Relaxed structures: amorphous Sn56Zn37In7 oxide

A learned potential made each cell by melting and quenching, and DFT then relaxed it at 0 K.

A cell of the glass, with its volume free (In2O61Sn22Zn14), relaxed in r2SCAN+rVV10:
99
Lattice="10.6952 0 0 0 10.6952 0 0 0 10.6952" pbc="T T T"
Zn 1.821 2.536 0.203
O 10.18 8.045 0.175
O 6.673 9.991 0.209
Zn 0.134 0.264 0.286
O 7.653 4.331 0.312
O 7.732 7.051 0.502
O 4.765 4.798 0.574
O 5.121 7.349 0.629
O 2.285 6.75 0.846
O 1.646 9.67 0.796
Sn 8.34 8.982 0.873
Sn 8.554 2.093 0.994
Sn 5.032 9.248 1.184
Sn 6.254 5.891 1.41
O 9.25 0.207 1.455
Zn 5.025 2.154 1.518
O 1.602 3.976 1.549
Zn 10.412 4.723 1.588
Sn 0.766 7.865 1.689
Sn 3.241 5.218 1.758
O 4.296 0.321 1.859
O 6.878 2.253 2.059
O 1.472 1.363 2.154
O 9.417 3.235 2.373
O 9.182 8.564 2.631
O 6.476 8.932 2.601
Sn 2.505 10.355 2.6
O 3.829 3.3 2.664
O 10.673 6.306 2.762
O 3.621 8.604 2.779
O 7.53 5.6 2.958
O 4.829 5.943 3.006
Sn 1.939 2.885 3.345
O 0.928 9.195 3.263
Zn 9.759 10.335 3.349
In 7.654 3.592 3.531
O 2.433 5.712 3.623
Zn 8.651 7.047 3.776
Sn 3.789 7.201 4.295
O 7.781 0.491 4.449
O 0.463 3.745 4.362
Zn 4.563 4.217 4.418
Sn 6.489 9.636 4.433
O 2.65 0.264 4.51
O 5.953 2.943 4.695
Sn 0.732 5.791 4.723
O 10.488 0.417 4.991
O 2.945 3.111 5.135
O 8.001 8.547 5.201
O 9.554 6.08 5.284
Zn 10.256 2.283 5.44
O 2.046 7.668 5.366
O 5.037 8.44 5.359
Zn 3.847 1.342 5.521
O 8.478 3.088 5.474
O 4.221 5.707 5.638
In 1.369 9.707 5.626
O 5.462 0.249 5.755
Sn 6.966 1.746 5.972
Zn 9.071 10.114 6.057
Zn 8.581 4.819 6.433
O 6.953 5.875 6.362
O 1.423 5.414 6.64
O 10.48 8.992 6.827
Zn 7.827 7.549 6.857
Sn 2.192 3.606 7.08
O 8.051 0.589 7.241
O 2.983 1.715 7.247
O 0.257 2.87 7.158
Zn 2.239 7.074 7.3
Sn 4.813 9.211 7.302
O 2.891 9.728 7.33
Sn 5.256 5.604 7.358
O 6.121 2.689 7.614
O 3.998 4.132 7.949
O 6.663 8.819 7.877
O 4.174 7.221 8.012
O 9.121 7.052 8.289
O 5.239 0.238 8.444
O 8.669 4.155 8.365
Sn 4.261 2.02 8.697
Sn 10.385 8.584 8.813
O 1.629 7.944 8.938
Sn 10.481 3.5 9.032
O 6.446 5.426 9.023
Sn 7.178 10.58 8.955
O 0.498 10.472 9.129
O 1.753 3.682 9.17
Sn 6.841 3.432 9.359
Sn 2.39 9.995 9.38
O 8.774 9.588 9.591
O 7.863 1.705 9.812
Sn 8.468 5.88 9.755
O 2.886 1.194 9.994
Zn 3.579 7.227 10.043
O 4.026 9.172 10.047
O 5.309 2.499 10.272
O 10.224 5.096 10.346
O 10.412 2.224 10.597

A cell of the glass, with its volume free (In4O62Sn21Zn14), relaxed in r2SCAN+rVV10:
101
Lattice="10.7166 0 0 0 10.7166 0 0 0 10.7166" pbc="T T T"
Sn 9.196 4.299 0.031
Sn 6.476 9.537 0.185
O 2.331 9.692 0.177
Zn 4.725 1.807 0.32
O 0.154 3.402 0.634
O 0.096 0.464 0.673
O 7.586 0.365 0.835
Sn 5.629 4.906 0.772
Sn 3.574 8.2 0.809
Sn 1.979 4.049 0.967
Zn 0.653 7.057 0.956
O 8.404 2.728 1.092
O 7.714 8.27 1.222
Sn 1.988 0.587 1.349
O 9.64 5.984 1.329
O 3.93 4.068 1.366
Zn 9.558 9.709 1.594
O 4.575 6.66 1.674
O 5.865 2.522 1.841
O 3.922 0.667 1.889
Zn 10.171 1.983 1.862
O 5.411 9.252 1.902
O 1.745 5.692 2.09
O 2.04 2.543 2.407
O 0.046 8.299 2.411
O 6.526 5.37 2.615
Sn 7.44 1.642 2.669
O 3.154 8.736 2.742
Zn 4.16 2.608 2.8
In 6.333 7.557 2.932
O 9.11 0.47 2.964
Zn 9.547 6.898 3.124
O 1.281 0.192 3.227
In 3.38 5.848 3.375
Sn 4.417 10.296 3.495
O 10.471 2.854 3.739
In 1.419 8.851 3.812
O 6.238 0.587 3.905
O 8.127 7.974 3.854
O 7.655 3.213 3.975
O 4.284 4.013 4.181
Sn 1.484 1.916 4.319
O 3.603 1.367 4.423
Sn 6.187 4.724 4.538
O 10.503 5.844 4.586
O 5.037 6.583 4.602
Sn 9.301 4.18 4.68
O 5.37 9.104 4.798
Zn 9.712 10.658 4.757
O 2.299 7.018 4.872
O 7.869 5.527 5.223
O 2.866 9.669 5.336
O 0.086 8.967 5.435
O 2.197 3.144 5.732
Zn 8.193 7.447 5.688
O 0.501 0.888 5.79
Sn 6.675 10.546 5.778
O 8.406 0.877 5.856
Sn 3.905 7.948 5.939
Sn 4.228 2.583 5.971
Sn 0.595 6.991 6.202
O 5.867 3.689 6.264
O 9.585 3.751 6.606
O 7.59 9.023 6.606
O 5.284 0.916 6.698
Sn 1.41 10.066 6.818
Zn 0.809 3.847 6.915
O 9.532 7.091 7.072
O 1.952 8.16 7.338
O 1.377 5.572 7.403
O 4.117 6.427 7.35
In 9.448 1.687 7.543
O 4.99 8.834 7.453
Zn 8.763 5.337 7.7
O 3.898 3.122 7.895
O 6.87 5.799 7.852
O 2.689 0.423 8.036
Zn 8.779 9.361 8.082
O 10.589 10.193 8.14
Zn 4.585 10.58 8.242
O 0.522 2.471 8.27
Zn 5.692 4.215 8.252
Sn 5.736 7.259 8.532
O 8.122 0.508 8.68
Sn 2.359 2.301 8.806
Sn 2.774 5.988 8.803
O 8.593 3.143 9.135
O 7.439 8.327 9.311
O 9.669 5.749 9.426
O 2.205 4.277 9.675
O 4.766 5.697 9.667
O 5.578 0.405 9.87
Zn 0.596 9.808 9.887
Sn 7.408 1.772 10.041
O 5.894 3.185 10.01
O 4.963 8.413 10.096
O 2.237 7.067 10.411
Sn 8.643 7.135 10.544
O 10.117 8.476 10.588
O 2.753 1.923 10.685
O 7.387 5.469 10.71

A cell of the glass, with its volume free (In2O61Sn22Zn14), relaxed in r2SCAN+rVV10:
99
Lattice="10.7596 0 0 0 10.7596 0 0 0 10.7596" pbc="T T T"
Sn 10.441 6.787 0.423
O 4.7 8.224 0.377
Zn 8.997 10.535 0.434
Sn 7.794 2.612 0.506
O 3.688 4.822 0.641
Zn 3.462 6.689 0.827
Zn 1.001 9.657 0.973
O 9.889 8.669 1.096
O 1.535 7.294 1.219
O 7.528 0.739 1.369
O 6.427 3.718 1.531
O 10.553 0.267 1.576
O 4.847 0.251 1.743
O 7.087 8.203 1.774
Sn 0.17 2.129 1.854
O 1.36 3.859 1.887
O 9.219 3.106 2.003
O 9.362 6.245 2.056
Zn 5.047 8.656 2.26
O 2.276 9.7 2.505
O 3.82 7.207 2.841
O 3.936 2.497 2.886
Sn 8.878 8.11 2.875
Sn 6.8 0.214 3.079
Sn 3.377 0.508 3.092
Zn 8.925 4.655 3.098
Sn 1.853 7.832 3.144
O 1.543 1.715 3.335
Sn 5.741 3.432 3.354
Sn 2.495 3.842 3.538
O 5.459 9.707 3.806
O 8.469 9.963 3.76
O 7.128 4.772 3.917
O 10.744 7.973 3.919
O 4.305 4.687 3.989
O 6.57 1.84 4.134
O 1.883 5.817 4.069
O 8.048 7.609 4.716
Sn 3.773 6.437 4.887
O 3.006 0.453 5.029
O 10.347 2.472 5.017
O 9.478 5.231 5.038
O 2.769 8.294 4.955
Zn 6.322 8.729 5.261
Zn 0.12 6.51 5.367
O 5.62 6.94 5.353
Sn 1.257 1.467 5.498
O 2.199 3.374 5.489
Zn 9.3 9.492 5.541
Sn 7.407 5.849 5.553
O 0.4 10.425 5.76
Sn 9.726 3.706 6.427
Sn 1.515 8.856 6.436
O 5.564 9.955 6.493
Zn 4.095 0.388 6.625
O 4.849 2.244 6.701
O 7.75 3.915 6.69
O 3.95 5.427 6.659
O 1.664 6.754 6.658
O 10.367 8.161 6.716
Sn 3.387 3.46 7.218
O 8.168 9.205 7.212
O 2.26 1.598 7.36
O 7.041 6.274 7.479
O 7.498 1.034 7.732
O 2.797 9.642 7.698
O 10.394 2.472 7.839
O 10.181 5.25 7.754
In 6.452 2.774 7.943
Sn 5.094 6.197 8.235
Sn 6.581 10.068 8.161
Zn 9.271 0.985 8.362
Sn 1.256 6.041 8.463
O 2.139 4.223 8.595
O 4.94 4.195 8.584
Sn 9.547 8.614 8.568
Zn 8.274 5.479 8.737
O 5.58 8.171 8.667
O 10.531 10.353 8.849
O 3.215 6.915 9.112
In 1.631 0.825 9.2
O 4.931 10.616 9.247
O 0.427 7.657 9.393
Sn 3.725 8.96 9.415
Zn 10.141 3.408 9.548
O 8.718 7.102 9.847
O 7.738 9.491 9.842
O 8.441 4.126 10.034
O 3.23 2.095 10.128
O 6.167 2.388 10.052
O 6.109 5.991 10.075
O 9.075 1.513 10.234
O 0.596 5.166 10.318
O 2.31 10.004 10.381
O 0.723 2.36 10.589
Zn 5.388 4.209 10.649
Sn 6.77 7.804 10.577
Zn 4.803 1.119 10.75
Sn 2.221 3.745 10.671

A cell of the glass, with its volume free (In2O62Sn22Zn15), relaxed in r2SCAN+rVV10:
101
Lattice="10.7513 0 0 0 10.7513 0 0 0 10.7513" pbc="T T T"
O 7.613 0.951 0
O 6.422 3.672 0.019
O 1.094 5.514 0.122
In 0.723 7.896 0.101
O 2.12 10.071 0.642
O 5.003 1.58 0.788
O 9.832 3.084 0.86
O 3.907 4.4 0.925
O 4.815 9.436 1.026
O 6.089 7.138 1.25
O 2.404 2.076 1.384
O 9.235 5.771 1.363
O 2.983 6.883 1.382
Sn 3.595 0.336 1.494
O 10.573 0.702 1.514
Zn 6.868 9.215 1.476
Sn 8.613 1.453 1.675
Sn 5.552 3.275 1.811
Zn 7.543 6.32 2.148
O 0.293 7.996 2.071
Sn 0.616 2.544 2.208
Sn 4.494 7.769 2.395
O 8.233 10.27 2.417
O 7.07 2.236 2.608
Zn 10.197 9.629 2.581
O 0.86 4.511 2.674
In 2.861 4.929 2.764
O 6.575 4.807 2.891
Sn 10.417 6.282 2.936
O 9.56 2.346 3.337
O 8.659 7.388 3.341
O 3.955 0.688 3.437
O 4.39 3.454 3.476
O 5.845 8.961 3.487
O 3.156 8.686 3.683
Zn 8.107 3.62 3.803
O 4.151 6.214 3.797
O 1.273 1.838 4.006
Zn 7.6 9.98 4.344
O 9.331 5.107 4.401
O 10.429 10.202 4.431
O 0.826 6.517 4.543
Zn 3.127 2.248 4.561
Sn 4.387 9.936 4.649
Sn 5.447 4.812 4.692
Zn 2.523 7.25 4.916
Sn 10.281 1.433 5.009
O 2.473 4.156 5.036
Sn 8.33 6.732 5.24
O 6.855 3.448 5.284
O 8.273 0.914 5.445
Zn 0.459 4.648 5.356
O 6.422 6.414 5.393
O 8.452 8.695 5.599
O 6.031 10.442 5.698
O 4.565 1.844 6.225
O 10.204 3.081 6.198
O 3.06 10.194 6.185
Sn 6.641 1.735 6.333
Sn 10.138 9.499 6.329
O 4.751 4.813 6.617
O 3.497 7.396 6.6
O 0.051 0.579 6.78
O 0.808 8.246 6.903
Sn 2.898 4.268 7.036
O 8.923 6.213 7.12
O 2.115 2.376 7.16
O 1.119 5.08 7.205
Zn 5.192 6.611 7.222
Zn 6.135 9.556 7.414
Sn 3.4 0.864 7.637
Zn 0.257 6.579 7.826
Sn 2.621 8.762 7.771
Zn 8.196 4.434 7.876
O 6.532 7.775 7.871
Sn 0.182 2.391 7.989
O 6.978 2.948 7.981
O 9.058 9.127 8.034
O 6.897 0.417 8.292
O 4.405 9.638 8.441
O 1.911 10.52 8.61
O 9.854 3.917 8.779
Sn 8.241 7.392 8.808
O 3.205 4.41 9.027
O 4.299 1.839 9.111
O 9.882 1.1 9.199
O 2.13 7.549 9.336
O 10.079 6.855 9.535
Sn 8.539 10.416 9.462
Sn 6.215 1.991 9.639
O 7.822 5.582 9.582
O 4.771 6.686 9.589
O 1.32 2.227 9.721
Zn 5.22 8.588 9.946
O 7.403 8.848 10.22
Sn 0.782 0.382 10.33
Sn 3.037 5.916 10.319
Zn 3.068 2.904 10.359
Sn 9.949 4.853 10.512
Zn 6.102 5.593 10.455
O 10.229 9.582 10.453
